Relaxed structures from a DFT study of these cases:
- (cyclopentadienyl)tris(dimethylamido)hafnium adsorbed on a full inhibitor layer of butylphosphonic acid (bound by BuPO3H2 + OH* → PC4H10O3* + H2O; 3.3 per nm²) on amorphous HfO2 with 6.7 OH per nm²
- the reaction [C4H10O3P]H* + HfCp(NMe2)3 → [C4H10O3P]Hf(C5H5)(NMe2)2* + HNMe2 (HfCp(NMe2)3 = (cyclopentadienyl)tris(dimethylamido)hafnium) at a full inhibitor layer of butylphosphonic acid (bound by BuPO3H2 + OH* → PC4H10O3* + H2O; 3.3 per nm²) on amorphous HfO2 with 6.7 OH per nm²
- the reaction O-H* + HfCp(NMe2)3 → O-Hf(C5H5)(NMe2)2* + HNMe2 (HfCp(NMe2)3 = (cyclopentadienyl)tris(dimethylamido)hafnium) at a full inhibitor layer of butylphosphonic acid (bound by BuPO3H2 + OH* → PC4H10O3* + H2O; 3.3 per nm²) on amorphous HfO2 with 6.7 OH per nm²
- (cyclopentadienyl)tris(dimethylamido)hafnium adsorbed on a full inhibitor layer of butylphosphonic acid (bound by BuPO3H2 + OH* → PC4H10O3* + H2O; 3.3 per nm²), less one molecule per cell, on amorphous HfO2 with 6.7 OH per nm²
- the reaction O-H* + HfCp(NMe2)3 → O-Hf(C5H5)(NMe2)2* + HNMe2 (HfCp(NMe2)3 = (cyclopentadienyl)tris(dimethylamido)hafnium) at a full inhibitor layer of butylphosphonic acid (bound by BuPO3H2 + OH* → PC4H10O3* + H2O; 3.3 per nm²), less one molecule per cell, on amorphous HfO2 with 6.7 OH per nm²
- the reaction [C4H9O3P]H* + HfCp(NMe2)3 → [C4H9O3P]Hf(C5H5)(NMe2)2* + HNMe2 (HfCp(NMe2)3 = (cyclopentadienyl)tris(dimethylamido)hafnium) at a full inhibitor layer of butylphosphonic acid (bound by BuPO3H2 + OH* → PC4H10O3* + H2O; 3.3 per nm²), less one molecule per cell, on amorphous HfO2 with 6.7 OH per nm²

They can include metastable forms and reference structures, such as a clean host or a free molecule. Learned potentials proposed many of the starting structures, and made any amorphous part.

A slab (C27H73Hf29N3O71P4), relaxed in r2SCAN+rVV10 with the first 49 atoms held:
207
Lattice="11.0452 0 0 -0.3012 10.8186 0 0 0 35" pbc="T T F"
H 3.936 6.808 6
O 4.147 7.473 6.655
H 0.503 1.544 7.021
H 2.618 3.776 7.005
O 1.034 0.885 7.479
O 1.971 3.436 7.627
H 6.892 8.544 7.691
O 1.544 9.102 7.87
O 9.528 8.735 8.066
Hf 3.057 7.979 8.209
H 4.377 10.627 8.22
O 2.018 6.307 8.3
O 4.565 9.685 8.312
O 6.901 8.257 8.61
Hf -0.088 9.996 8.559
O 10.165 4.413 8.75
Hf 2.333 1.742 8.914
O 4.261 1.958 8.916
Hf 1.026 4.792 8.981
H 6.879 6.044 8.958
O 9.872 0.572 9.287
O 6.962 5.309 9.578
O 7.571 2.533 9.751
Hf 8.725 8.243 9.782
O 1.72 0.124 9.932
Hf 5.617 9.168 10.042
O 1.548 3.061 10.13
Hf 8.717 4.309 10.109
O 3.958 7.954 10.117
Hf 5.618 2.347 10.356
O 9.403 6.454 10.389
O 10.53 9.066 10.431
O 5.564 0.263 10.567
Hf 8.797 1.012 10.78
O 7.66 9.826 10.836
O 0.983 5.385 10.872
O 5.046 4.194 10.951
O 6.887 7.56 10.973
O 9.74 2.813 11.216
Hf 6.206 5.764 11.69
O 1.466 8.172 11.661
Hf 0.733 10.249 11.7
Hf -0.152 6.857 11.828
Hf 0.517 3.438 11.92
O 7.726 4.499 11.956
O 4.279 2.079 12.061
O 6.846 1.814 12.203
Hf 3.387 7.977 12.179
O 5.192 9.052 12.168
O 9.941 0.153 12.268
O 0.981 1.449 12.308
O 4.203 6.095 12.37
O 10.354 5.023 12.646
O 2.815 10.144 12.573
Hf 5.155 0.304 12.672
Hf 7.396 8.704 12.728
Hf 4.016 4.006 12.76
O 9.408 8.076 12.76
O 2.133 3.763 13.183
O 6.743 6.884 13.397
O 6.686 10.456 13.499
Hf 7.443 3.094 13.65
O 0.439 9.872 13.692
O 0.371 6.874 13.942
Hf 10.82 1.052 13.959
O 5.616 4.078 13.967
O 8.876 1.752 14.226
O -0.002 3.113 14.199
O 3.083 8.034 14.24
O 8.203 4.867 14.5
O 4.4 0.257 14.562
Hf 10.21 5.063 14.681
Hf 10.176 8.55 14.722
Hf 2.253 10.078 14.72
O 7.971 8.751 14.792
O 1.628 1.111 15.025
H 4.741 6.99 14.965
Hf 7.939 0.146 15.135
O 6.578 1.804 15.134
O 3.248 5.096 15.052
Hf 1.86 3.313 15.262
Hf 7.406 6.662 15.314
Hf 1.924 6.807 15.415
O 9.668 10.524 15.412
O 5.314 6.581 15.631
O 3.775 2.724 15.716
O 9.492 6.811 15.709
O 0.879 5.085 15.787
O 0.955 8.618 15.802
Hf 4.95 4.492 16.059
Hf 4.999 1.174 16.309
O 9.593 3.905 16.495
O 6.89 5.141 16.687
O 3.231 10.139 16.689
O 6.312 10.562 16.691
H 10.121 0.834 16.768
H 7.549 4.444 16.825
H 6.31 9.639 16.999
O 0.785 2.804 17.081
O 7.267 7.895 17.19
O 9.674 1.5 17.344
O 5.766 2.872 17.325
P 10.345 2.957 17.405
H 9.457 6.637 17.378
O 2.543 6.923 17.375
H 1.314 0.733 17.841
O 4.076 4.958 17.849
H 5.406 2.964 18.215
H 0.841 9.828 18.189
P 3.057 10.5 18.195
O 4.2 0.96 18.299
O 9.185 6.679 18.343
P 3.406 6.212 18.425
P 7.891 7.552 18.523
C 1.325 10.754 18.523
H 8.975 9.634 18.693
H 8.088 4.33 18.814
O 4.456 7.186 18.973
H 3.99 8.465 18.997
H 8.04 2.597 19.064
C 10.033 3.444 19.097
H 10.498 4.424 19.244
H 5.952 6.874 19.244
O 3.576 9.439 19.17
H 6.595 10.185 19.311
C 8.53 3.518 19.394
H 1.802 4.767 19.351
C 8.414 9.014 19.403
O 6.942 6.749 19.455
H 0.648 6.921 19.619
H 1.784 2.357 19.757
H 10.533 2.73 19.759
C 2.359 5.621 19.753
C 1.261 0.282 19.968
H 0.171 0.397 20.016
H 8.769 0.801 20.141
H 9.134 8.666 20.15
C 7.299 9.824 20.068
C 1.406 6.647 20.362
C 1.926 1.554 20.489
H 3.039 5.219 20.515
H 3.007 1.399 20.553
H 6.226 4.552 20.564
H 1.946 7.569 20.608
H 1.209 10.263 20.629
C 8.172 0.197 20.834
H 6.268 2.801 20.791
H 6.731 9.182 20.752
C 8.215 3.755 20.866
C 6.712 3.747 21.119
H 7.344 0.834 21.159
H 8.637 4.718 21.179
H 0.331 5.1 21.407
H 9.833 7.026 21.398
H 8.703 2.986 21.477
H 4.989 6.813 21.455
H 3.73 9.581 21.472
C 0.728 6.1 21.617
H 0.321 2.181 21.815
H 9.554 9.99 21.776
C 1.393 1.965 21.853
C 8.708 10.627 22.045
C 10.651 6.994 22.122
H 7.32 7.232 22.085
H 1.899 2.858 22.227
H 6.479 3.879 22.177
H -0.049 8.021 22.278
H 5.226 0.965 22.395
H 1.484 5.962 22.399
C 3.553 10.037 22.435
H 9.425 0.694 22.53
C 4.75 6.822 22.527
H 1.545 1.167 22.585
H 3.706 7.126 22.632
H 8.099 10.097 22.782
C 4.487 0.382 22.925
H 4.826 5.783 22.889
H 10.238 6.633 23.066
C 7.007 7.271 23.139
N 5.63 7.702 23.271
H 2.039 8.695 23.379
C 2.666 9.575 23.436
H 7.151 6.259 23.551
H 7.683 7.947 23.666
C 3.98 0.65 24.222
H 6.644 1.464 24.151
Hf 4.952 9.258 24.406
C 2.74 10.464 24.539
H 8.302 1.038 24.584
C 7.251 0.939 24.888
H 4.275 1.466 24.864
N 6.567 10.367 24.997
H 4.539 6.29 25.403
H 8.516 9.667 25.448
H 2.187 10.376 25.462
H 7.15 1.461 25.852
C 7.499 9.668 25.871
H 7.194 8.63 26.022
N 4.487 8.253 26.126
C 4.263 6.837 26.305
H 3.209 6.61 26.534
H 7.556 10.145 26.861
H 4.861 6.438 27.139
H 4.361 10.062 27.191
C 4.159 8.994 27.325
H 3.098 8.887 27.607
H 4.757 8.655 28.184

A slab (C27H73Hf29N3O71P4), relaxed in r2SCAN+rVV10 with the first 49 atoms held:
207
Lattice="11.0452 0 0 -0.3012 10.8186 0 0 0 35" pbc="T T F"
H 3.936 6.808 6
O 4.147 7.473 6.655
H 0.503 1.544 7.021
H 2.618 3.776 7.005
O 1.034 0.885 7.479
O 1.971 3.436 7.627
H 6.892 8.544 7.691
O 1.544 9.102 7.87
O 9.528 8.735 8.066
Hf 3.057 7.979 8.209
H 4.377 10.627 8.22
O 2.018 6.307 8.3
O 4.565 9.685 8.312
O 6.901 8.257 8.61
Hf -0.088 9.996 8.559
O 10.165 4.413 8.75
Hf 2.333 1.742 8.914
O 4.261 1.958 8.916
Hf 1.026 4.792 8.981
H 6.879 6.044 8.958
O 9.872 0.572 9.287
O 6.962 5.309 9.578
O 7.571 2.533 9.751
Hf 8.725 8.243 9.782
O 1.72 0.124 9.932
Hf 5.617 9.168 10.042
O 1.548 3.061 10.13
Hf 8.717 4.309 10.109
O 3.958 7.954 10.117
Hf 5.618 2.347 10.356
O 9.403 6.454 10.389
O 10.53 9.066 10.431
O 5.564 0.263 10.567
Hf 8.797 1.012 10.78
O 7.66 9.826 10.836
O 0.983 5.385 10.872
O 5.046 4.194 10.951
O 6.887 7.56 10.973
O 9.74 2.813 11.216
Hf 6.206 5.764 11.69
O 1.466 8.172 11.661
Hf 0.733 10.249 11.7
Hf -0.152 6.857 11.828
Hf 0.517 3.438 11.92
O 7.726 4.499 11.956
O 4.279 2.079 12.061
O 6.846 1.814 12.203
Hf 3.387 7.977 12.179
O 5.192 9.052 12.168
O 9.942 0.153 12.267
O 0.981 1.45 12.308
O 4.203 6.095 12.368
O 10.355 5.023 12.647
O 2.815 10.144 12.573
Hf 5.153 0.303 12.671
Hf 7.396 8.704 12.727
Hf 4.016 4.006 12.76
O 9.408 8.077 12.76
O 2.133 3.765 13.184
O 6.745 6.883 13.397
O 6.687 10.457 13.496
Hf 7.443 3.095 13.649
O 0.44 9.873 13.693
O 0.371 6.875 13.943
Hf 10.821 1.053 13.959
O 5.617 4.08 13.966
O 8.877 1.754 14.223
O -0.001 3.114 14.203
O 3.083 8.035 14.24
O 8.205 4.867 14.502
O 4.398 0.258 14.561
Hf 10.211 5.063 14.683
Hf 10.176 8.55 14.721
Hf 2.252 10.079 14.722
O 7.97 8.751 14.79
O 1.627 1.111 15.028
H 4.741 6.993 14.965
Hf 7.938 0.147 15.131
O 6.579 1.804 15.132
O 3.247 5.098 15.053
Hf 1.859 3.316 15.266
Hf 7.406 6.663 15.314
Hf 1.925 6.809 15.418
O 9.667 10.523 15.408
O 5.315 6.583 15.63
O 3.776 2.727 15.709
O 9.492 6.812 15.711
O 0.88 5.088 15.79
O 0.954 8.619 15.803
Hf 4.949 4.495 16.059
Hf 4.995 1.176 16.306
O 9.6 3.9 16.497
O 6.891 5.143 16.686
O 3.232 10.14 16.692
O 6.302 10.555 16.675
H 10.131 0.83 16.759
H 7.549 4.444 16.816
H 6.295 9.629 16.976
O 0.793 2.808 17.092
O 7.261 7.897 17.187
O 9.686 1.493 17.341
O 5.766 2.874 17.321
P 10.35 2.953 17.409
H 9.459 6.657 17.384
O 2.553 6.928 17.374
H 1.31 0.714 17.875
O 4.077 4.959 17.851
H 5.411 2.966 18.213
H 0.859 9.804 18.207
P 3.068 10.499 18.201
O 4.197 0.97 18.296
O 9.189 6.706 18.348
P 3.402 6.209 18.43
P 7.891 7.575 18.522
C 1.336 10.732 18.546
H 8.067 4.284 18.748
H 9.023 9.64 18.706
H 8.034 2.552 19.003
O 4.447 7.176 18.999
H 3.997 8.46 19.007
C 10.01 3.429 19.101
H 6.683 10.34 19.103
O 3.617 9.449 19.171
C 8.497 3.482 19.349
H 10.459 4.414 19.264
H 1.8 4.748 19.341
H 5.961 6.884 19.266
C 8.395 9.053 19.387
O 6.953 6.776 19.469
H 0.594 6.865 19.557
C 2.336 5.615 19.741
H 1.792 2.319 19.796
H 10.503 2.716 19.77
C 7.24 9.898 19.932
C 1.282 0.239 19.999
H 0.19 0.341 20.06
H 9.044 8.711 20.199
H 8.779 0.79 20.321
C 1.357 6.64 20.31
H 6.125 4.482 20.355
C 1.936 1.514 20.527
H 3.005 5.235 20.524
H 1.875 7.584 20.519
H 6.54 9.255 20.475
H 3.018 1.366 20.596
H 6.176 2.736 20.617
H 1.249 10.217 20.647
C 8.102 3.724 20.8
C 8.032 0.191 20.855
C 6.585 3.693 20.955
H 7.193 0.863 21.057
H 8.489 4.696 21.127
H 9.742 6.904 21.29
H 8.564 2.968 21.446
H 0.357 5.096 21.435
H 5.07 6.612 21.523
H 4.006 9.503 21.533
C 0.692 6.129 21.588
C 1.393 1.918 21.889
H 0.312 2.094 21.852
H 6.276 3.84 21.992
C 10.552 6.982 22.02
H 9.175 9.87 22.035
H -0.218 8.038 22.098
H 5.959 7.994 22.18
C 8.304 10.515 22.176
H 1.866 2.833 22.253
H 1.443 6.085 22.386
C 5.639 6.969 22.394
H 6.553 6.357 22.459
C 3.665 9.851 22.497
H 1.576 1.133 22.627
H 7.556 9.951 22.741
H 8.929 0.534 22.799
H 1.845 8.612 22.844
H 5.467 0.584 23.041
H 10.155 6.668 22.988
H 3.913 5.086 23.127
C 2.511 9.394 23.182
C 4.563 0.043 23.284
N 4.868 6.912 23.618
C 4.493 5.555 23.939
H 5.381 4.921 24.097
C 2.397 10.124 24.388
C 3.782 0.211 24.453
Hf 4.46 8.65 24.597
H 8.278 8.632 24.715
H 3.894 5.527 24.85
H 7.102 7.323 24.959
H 7.929 0.095 25.09
H 1.628 10.004 25.136
N 6.315 9.26 25.208
H 3.973 0.906 25.256
H 1.835 7.391 25.324
C 7.41 8.308 25.31
H 6.267 0.487 25.564
C 6.756 10.562 25.662
C 2.276 7.398 26.326
N 3.634 7.898 26.298
H 7.753 8.207 26.351
H 2.239 6.365 26.703
H 7.06 10.534 26.719
H 1.624 8.003 26.976
C 4.234 7.854 27.615
H 5.255 8.234 27.581
H 4.262 6.827 28.008
H 3.667 8.459 28.339

A slab (C27H73Hf29N3O71P4), relaxed in r2SCAN+rVV10 with the first 49 atoms held:
207
Lattice="11.0452 0 0 -0.3012 10.8186 0 0 0 35" pbc="T T F"
H 3.936 6.808 6
O 4.147 7.473 6.655
H 0.503 1.544 7.021
H 2.618 3.776 7.005
O 1.034 0.885 7.479
O 1.971 3.436 7.627
H 6.892 8.544 7.691
O 1.544 9.102 7.869
O 9.528 8.735 8.066
Hf 3.057 7.979 8.209
H 4.377 10.627 8.22
O 2.018 6.307 8.3
O 4.565 9.685 8.311
O 6.901 8.257 8.61
Hf -0.088 9.996 8.559
O 10.165 4.413 8.75
Hf 2.333 1.742 8.914
O 4.261 1.958 8.916
Hf 1.026 4.792 8.981
H 6.879 6.044 8.958
O 9.872 0.572 9.287
O 6.962 5.309 9.578
O 7.571 2.533 9.751
Hf 8.725 8.243 9.782
O 1.72 0.124 9.932
Hf 5.617 9.168 10.042
O 1.548 3.061 10.13
Hf 8.717 4.309 10.109
O 3.958 7.954 10.117
Hf 5.618 2.347 10.356
O 9.403 6.454 10.389
O 10.53 9.066 10.431
O 5.564 0.263 10.567
Hf 8.797 1.012 10.78
O 7.66 9.826 10.836
O 0.983 5.385 10.872
O 5.046 4.194 10.951
O 6.887 7.56 10.973
O 9.74 2.813 11.216
Hf 6.206 5.764 11.69
O 1.466 8.172 11.661
Hf 0.733 10.249 11.7
Hf -0.152 6.857 11.828
Hf 0.517 3.438 11.92
O 7.726 4.499 11.956
O 4.279 2.079 12.061
O 6.846 1.814 12.203
Hf 3.387 7.977 12.179
O 5.192 9.052 12.168
O 9.949 0.154 12.255
O 0.984 1.452 12.3
O 4.21 6.094 12.37
O 10.343 5.027 12.646
O 2.82 10.14 12.564
Hf 5.174 0.305 12.666
Hf 4.018 4.003 12.749
Hf 7.391 8.688 12.75
O 9.4 8.089 12.778
O 2.132 3.769 13.174
O 6.776 6.868 13.427
O 6.697 10.451 13.519
Hf 7.45 3.091 13.654
O 0.439 9.868 13.686
Hf 10.811 1.043 13.943
O 0.388 6.864 13.92
O 5.612 4.067 13.962
O 8.868 1.739 14.219
O -0.02 3.106 14.178
O 3.102 8.032 14.232
O 4.403 0.286 14.537
O 8.186 4.849 14.534
Hf 10.196 5.072 14.681
Hf 10.175 8.545 14.735
Hf 2.262 10.082 14.696
O 7.933 8.741 14.863
O 1.634 1.111 14.986
O 3.259 5.094 15.04
H 4.777 7.002 15.004
Hf 7.931 0.15 15.167
O 6.58 1.815 15.16
Hf 1.847 3.292 15.225
Hf 7.438 6.691 15.385
Hf 1.921 6.797 15.365
O 9.667 10.507 15.392
O 9.499 6.811 15.648
O 3.758 2.726 15.722
O 5.346 6.568 15.658
O 0.88 5.06 15.771
O 0.964 8.605 15.783
Hf 4.949 4.47 16.02
Hf 4.974 1.155 16.311
O 9.567 3.924 16.546
O 3.241 10.157 16.627
H 10.074 0.766 16.713
O 6.923 5.083 16.718
O 6.294 10.56 16.715
H 7.605 4.39 16.763
O 0.736 2.721 16.996
H 6.313 9.665 17.098
O 9.576 1.469 17.205
O 2.518 6.888 17.327
O 5.72 2.863 17.358
P 10.31 2.888 17.356
O 7.266 7.817 17.487
H 1.329 0.772 17.777
O 4.199 5.058 17.839
H 0.817 9.846 17.883
H 5.282 2.953 18.213
H 9.341 6.039 18.179
H -0.099 7.657 18.189
P 3.03 10.453 18.157
O 4.123 0.96 18.265
H 6.563 5.488 18.274
P 3.173 6.035 18.409
C 1.278 10.71 18.375
H 1.884 4.094 18.654
P 7.487 7.28 18.903
C 9.194 6.716 19.028
H 9.904 8.783 19.03
C 10.128 3.205 19.096
H 1.004 5.541 19.109
O 6.623 5.977 19.137
C 10.315 7.768 19.075
O 3.574 9.395 19.072
H 6.955 0.893 19.177
H 8.106 2.483 19.197
H 8.223 4.217 19.153
C 1.954 5.022 19.23
H 3.692 7.99 19.226
H 10.688 4.107 19.344
O 3.806 6.98 19.457
H 7.644 10.272 19.472
H 10.613 2.372 19.608
C 8.69 3.324 19.568
C 1.076 0.02 19.807
H 11.024 0.048 19.773
C 7.328 0.211 19.944
H 9.241 6.094 19.927
H 5.415 9.824 19.929
H 1.424 2.137 20.045
O 7.153 8.196 20.071
H 1.112 8.043 20.191
H 3.552 3.059 20.28
C 0.113 7.624 20.347
H 5.137 1.38 20.352
H 1.037 9.939 20.361
H 4.403 4.56 20.526
H 0.27 6.561 20.545
C 1.567 1.213 20.61
N 5.893 10.383 20.64
H 7.936 0.764 20.658
C 2.267 4.734 20.697
H 2.643 1.136 20.769
C 3.566 3.962 20.899
H 4.219 0.064 21.079
C 5.183 0.556 21.063
C 8.632 3.378 21.087
H 6.584 4.058 21.084
H 1.433 4.167 21.13
H 2.322 5.678 21.25
H 7.766 5.932 21.266
H 6.779 2.356 21.423
H 9.151 4.278 21.441
H 3.597 8.581 21.443
H 9.203 2.539 21.499
H 5.118 6.118 21.524
H 10.315 9.295 21.462
C 7.209 3.334 21.603
C 10.494 8.225 21.571
H 9.521 7.764 21.738
H 10.81 1.193 21.812
C 0.847 1.27 21.952
H 5.375 0.929 22.064
C 7.252 6.259 22.147
Hf 6.517 8.66 22.187
C 5.845 6.341 22.291
C 3.788 3.603 22.362
H 1.043 2.192 22.5
H 4.776 3.177 22.528
H 0.053 8.073 22.47
C 3.498 8.902 22.485
H 2.739 9.704 22.501
H 1.145 0.432 22.587
H 7.009 0.643 22.708
H 3.049 2.879 22.707
H 7.15 3.545 22.673
H 8.726 0.978 22.966
H 3.708 4.49 22.996
H 3.065 8.053 23.049
N 4.756 9.342 23.033
C 7.871 0.38 23.311
C 7.843 6.677 23.341
N 7.857 9.773 23.26
H 8.902 6.703 23.537
C 5.583 6.769 23.616
H 9.82 10.135 23.931
H 4.607 6.931 24.047
H 9.248 8.491 24.203
C 8.94 9.529 24.191
H 7.652 0.7 24.341
C 6.808 7.015 24.252
C 4.612 9.732 24.411
H 3.921 10.585 24.514
H 5.573 10.026 24.839
H 4.203 8.919 25.04
H 6.94 7.407 25.249
H 8.648 9.815 25.213

A slab (C25H66Hf29N2O71P4), relaxed in r2SCAN+rVV10 with the first 49 atoms held:
197
Lattice="11.0452 0 0 -0.3012 10.8186 0 0 0 35" pbc="T T F"
H 3.936 6.808 6
O 4.147 7.473 6.655
H 0.503 1.544 7.021
H 2.618 3.776 7.005
O 1.034 0.885 7.479
O 1.971 3.436 7.627
H 6.892 8.544 7.691
O 1.544 9.102 7.869
O 9.528 8.735 8.066
Hf 3.057 7.979 8.209
H 4.377 10.627 8.22
O 2.018 6.307 8.3
O 4.565 9.685 8.311
O 6.901 8.257 8.61
Hf -0.088 9.996 8.559
O 10.165 4.413 8.75
Hf 2.333 1.742 8.914
O 4.261 1.958 8.916
Hf 1.026 4.792 8.981
H 6.879 6.044 8.958
O 9.872 0.572 9.287
O 6.962 5.309 9.578
O 7.571 2.533 9.751
Hf 8.725 8.243 9.782
O 1.72 0.124 9.932
Hf 5.617 9.168 10.042
O 1.548 3.061 10.13
Hf 8.717 4.309 10.109
O 3.958 7.954 10.117
Hf 5.618 2.347 10.356
O 9.403 6.454 10.389
O 10.53 9.066 10.431
O 5.564 0.263 10.567
Hf 8.797 1.012 10.78
O 7.66 9.826 10.836
O 0.983 5.385 10.872
O 5.046 4.194 10.951
O 6.887 7.56 10.973
O 9.74 2.813 11.216
Hf 6.206 5.764 11.69
O 1.466 8.172 11.661
Hf 0.733 10.249 11.7
Hf -0.152 6.857 11.828
Hf 0.517 3.438 11.92
O 7.726 4.499 11.956
O 4.279 2.079 12.061
O 6.846 1.814 12.203
Hf 3.387 7.977 12.179
O 5.192 9.052 12.168
O 9.952 0.151 12.252
O 0.986 1.454 12.3
O 4.209 6.094 12.375
O 10.344 5.028 12.646
O 2.822 10.143 12.57
Hf 5.16 0.301 12.673
Hf 4.015 4.001 12.747
Hf 7.392 8.697 12.738
O 9.404 8.089 12.768
O 2.132 3.77 13.181
O 6.768 6.874 13.412
O 6.691 10.452 13.51
Hf 7.443 3.084 13.656
O 0.448 9.872 13.69
Hf 10.814 1.047 13.942
O 0.388 6.873 13.924
O 5.601 4.059 13.969
O 8.871 1.739 14.218
O -0.019 3.108 14.184
O 3.092 8.034 14.243
O 8.176 4.846 14.53
O 4.405 0.273 14.554
Hf 10.188 5.069 14.678
Hf 10.176 8.542 14.724
Hf 2.258 10.091 14.722
O 7.942 8.744 14.837
O 1.614 1.121 15.009
H 4.762 6.979 14.971
O 6.581 1.807 15.149
O 3.243 5.088 15.068
Hf 7.934 0.144 15.156
Hf 1.842 3.303 15.243
Hf 7.427 6.694 15.354
Hf 1.911 6.804 15.391
O 9.669 10.504 15.382
O 5.334 6.555 15.628
O 9.487 6.812 15.641
O 3.745 2.721 15.756
O 0.863 5.071 15.766
O 0.963 8.613 15.801
Hf 4.94 4.472 16.03
Hf 4.991 1.158 16.33
O 9.566 3.894 16.523
H 10.141 0.757 16.661
H 7.626 4.412 16.713
O 6.935 5.097 16.717
O 3.199 10.244 16.673
O 6.316 10.571 16.714
O 0.761 2.801 17.068
H 6.32 9.688 17.122
O 9.667 1.436 17.209
O 5.737 2.88 17.334
P 10.315 2.887 17.37
O 2.463 6.815 17.374
O 7.204 7.828 17.364
O 4.231 5.072 17.86
H 10.434 8.36 17.872
H 1.494 1.055 17.988
H 0.778 10.17 18.06
H 5.337 2.917 18.211
H 6.647 5.486 18.25
H 9.471 6.247 18.193
P 3.084 10.503 18.226
O 4.298 0.929 18.337
C 1.682 0.131 18.538
H 7.839 3.355 18.518
P 3.174 6.005 18.455
P 7.469 7.343 18.778
H 1.052 5.05 18.861
C 10.149 8.178 18.911
H 2.334 3.883 19.012
C 9.205 6.975 18.968
C 9.925 3.218 19.088
O 6.703 6.012 19.102
O 3.523 9.367 19.087
H 3.681 8.005 19.249
H 8.264 1.858 19.274
C 8.438 2.935 19.329
H 10.155 4.267 19.293
C 2.034 4.891 19.31
H 9.649 9.085 19.274
H 0.691 6.903 19.506
O 3.792 6.978 19.478
H 1.161 8.562 19.458
H 10.561 2.606 19.737
C 0.346 7.905 19.751
H 9.295 6.469 19.934
O 7.071 8.319 19.897
C 1.323 0.284 20.013
H 0.238 0.421 20.095
H 1.804 2.365 20.222
H 5.826 3.764 20.168
H 1.25 10.181 20.549
H 3.113 1.288 20.637
H 6.229 2.103 20.608
C 7.912 3.49 20.641
H 8.022 4.574 20.622
H 7.34 10.724 20.555
C 2.03 1.423 20.727
H 9.345 0.31 20.771
C 6.438 3.152 20.835
C 1.986 5.015 20.832
H 4.098 5.199 21.096
H 1.746 6.043 21.109
H 1.164 4.393 21.211
C 8.391 0.2 21.303
H 3.506 3.571 21.34
C 0.089 8.01 21.25
H 8.518 3.127 21.479
C 3.279 4.623 21.533
H 10.578 8.92 21.489
H 3.155 9.501 21.511
H 10.549 7.166 21.626
H 8.091 1.181 21.682
H 3.969 7.961 21.688
H 1.024 8.03 21.816
H 6.103 3.345 21.856
H 5.964 5.665 21.911
H 8.632 5.951 21.882
Hf 6.858 8.627 21.93
C 3.859 8.949 22.144
H 4.611 0.767 22.203
C 1.627 1.5 22.191
N 5.13 9.641 22.228
H 0.564 1.739 22.295
N 8.181 10.051 22.385
C 6.543 6.268 22.595
C 7.952 6.431 22.564
H 1.799 0.541 22.689
H 2.194 2.257 22.734
C 5.262 0.132 22.821
H 6.22 0.639 22.933
C 3.206 4.888 23.03
H 10.134 10.532 23.029
H 3.404 8.823 23.142
H 3.047 5.953 23.223
C 9.103 10.485 23.404
H 2.372 4.35 23.488
H 4.122 4.587 23.543
C 8.313 7.325 23.588
C 6.042 7.056 23.659
H 4.795 0.064 23.817
H 9.145 0.675 23.757
H 9.316 7.663 23.797
H 5.006 7.155 23.942
C 7.134 7.722 24.261
H 9.079 9.815 24.262
H 7.072 8.42 25.084
